Relaxed structures: RbScTe2

In RbScTe2, every Rb atom was replaced by Na or K. Each began in the structure of RbScTe2, and the atoms and the lattice relaxed within its symmetry.

RbScTe2 (R-3m), relaxed in PBEsol (GPAW):
{"group": "R-3m", "cell": {"a": 4.257, "c": 25.059}, "sites": [["Rb", "3a", 0, 0, 0], ["Sc", "3b", 0, 0, 0.5], ["Te", "6c", 0, 0, 0.2303]]}

RbScTe2 (R-3m), relaxed in AM05 (VASP):
{"group": "R-3m", "cell": {"a": 4.285, "c": 25.25}, "sites": [["Rb", "3a", 0, 0, 0], ["Sc", "3b", 0, 0, 0.5], ["Te", "6c", 0, 0, 0.2297]]}

RbScTe2 (R-3m), relaxed in MS1 (VASP):
{"group": "R-3m", "cell": {"a": 4.368, "c": 25.525}, "sites": [["Rb", "3a", 0, 0, 0], ["Sc", "3b", 0, 0, 0.5], ["Te", "6c", 0, 0, 0.2294]]}

RbScTe2 (R-3m), relaxed in HSE12 (VASP):
{"group": "R-3m", "cell": {"a": 4.314, "c": 25.345}, "sites": [["Rb", "3a", 0, 0, 0], ["Sc", "3b", 0, 0, 0.5], ["Te", "6c", 0, 0, 0.2298]]}

RbScTe2 (R-3m), relaxed in LDA (SIESTA):
{"group": "R-3m", "cell": {"a": 4.22, "c": 24.733}, "sites": [["Rb", "3a", 0, 0, 0], ["Sc", "3b", 0, 0, 0.5], ["Te", "6c", 0, 0, 0.2312]]}

NaScTe2 (R-3m), relaxed in MS1 (VASP):
{"group": "R-3m", "cell": {"a": 4.256, "c": 22.464}, "sites": [["Na", "3a", 0, 0, 0], ["Sc", "3b", 0, 0, 0.5], ["Te", "6c", 0, 0, 0.2402]]}

NaScTe2 (R-3m), relaxed in HSE12 (VASP):
{"group": "R-3m", "cell": {"a": 4.213, "c": 22.477}, "sites": [["Na", "3a", 0, 0, 0], ["Sc", "3b", 0, 0, 0.5], ["Te", "6c", 0, 0, 0.2399]]}

KScTe2 (R-3m), relaxed in PBEsol (GPAW):
{"group": "R-3m", "cell": {"a": 4.228, "c": 24.168}, "sites": [["K", "3a", 0, 0, 0], ["Sc", "3b", 0, 0, 0.5], ["Te", "6c", 0, 0, 0.2332]]}

KScTe2 (R-3m), relaxed in AM05 (VASP):
{"group": "R-3m", "cell": {"a": 4.256, "c": 24.409}, "sites": [["K", "3a", 0, 0, 0], ["Sc", "3b", 0, 0, 0.5], ["Te", "6c", 0, 0, 0.2325]]}

KScTe2 (R-3m), relaxed in MS1 (VASP):
{"group": "R-3m", "cell": {"a": 4.337, "c": 24.567}, "sites": [["K", "3a", 0, 0, 0], ["Sc", "3b", 0, 0, 0.5], ["Te", "6c", 0, 0, 0.2324]]}

KScTe2 (R-3m), relaxed in HSE06 (VASP):
{"group": "R-3m", "cell": {"a": 4.291, "c": 24.499}, "sites": [["K", "3a", 0, 0, 0], ["Sc", "3b", 0, 0, 0.5], ["Te", "6c", 0, 0, 0.2325]]}

KScTe2 (R-3m), relaxed in HSE12 (VASP):
{"group": "R-3m", "cell": {"a": 4.286, "c": 24.471}, "sites": [["K", "3a", 0, 0, 0], ["Sc", "3b", 0, 0, 0.5], ["Te", "6c", 0, 0, 0.2325]]}

KScTe2 (R-3m), relaxed in LDA (SIESTA):
{"group": "R-3m", "cell": {"a": 4.191, "c": 23.817}, "sites": [["K", "3a", 0, 0, 0], ["Sc", "3b", 0, 0, 0.5], ["Te", "6c", 0, 0, 0.2343]]}

KScTe2 (R-3m), held on the lattice of RbScTe2, relaxed in PBEsol (GPAW):
{"group": "R-3m", "cell": {"a": 4.257, "c": 25.06}, "sites": [["K", "3a", 0, 0, 0], ["Sc", "3b", 0, 0, 0.5], ["Te", "6c", 0, 0, 0.2316]]}

KScTe2 (R-3m), held on the lattice of RbScTe2, relaxed in r2SCAN (VASP):
{"group": "R-3m", "cell": {"a": 4.337, "c": 25.346}, "sites": [["K", "3a", 0, 0, 0], ["Sc", "3b", 0, 0, 0.5], ["Te", "6c", 0, 0, 0.2314]]}

KScTe2 (R-3m), held on the lattice of RbScTe2, relaxed in MS1 (VASP):
{"group": "R-3m", "cell": {"a": 4.368, "c": 25.522}, "sites": [["K", "3a", 0, 0, 0], ["Sc", "3b", 0, 0, 0.5], ["Te", "6c", 0, 0, 0.2307]]}

KScTe2 (R-3m), held on the lattice of RbScTe2, relaxed in HSE06 (VASP):
{"group": "R-3m", "cell": {"a": 4.321, "c": 25.376}, "sites": [["K", "3a", 0, 0, 0], ["Sc", "3b", 0, 0, 0.5], ["Te", "6c", 0, 0, 0.2309]]}

KScTe2 (R-3m), held on the lattice of RbScTe2, relaxed in HSE12 (VASP):
{"group": "R-3m", "cell": {"a": 4.315, "c": 25.348}, "sites": [["K", "3a", 0, 0, 0], ["Sc", "3b", 0, 0, 0.5], ["Te", "6c", 0, 0, 0.2309]]}
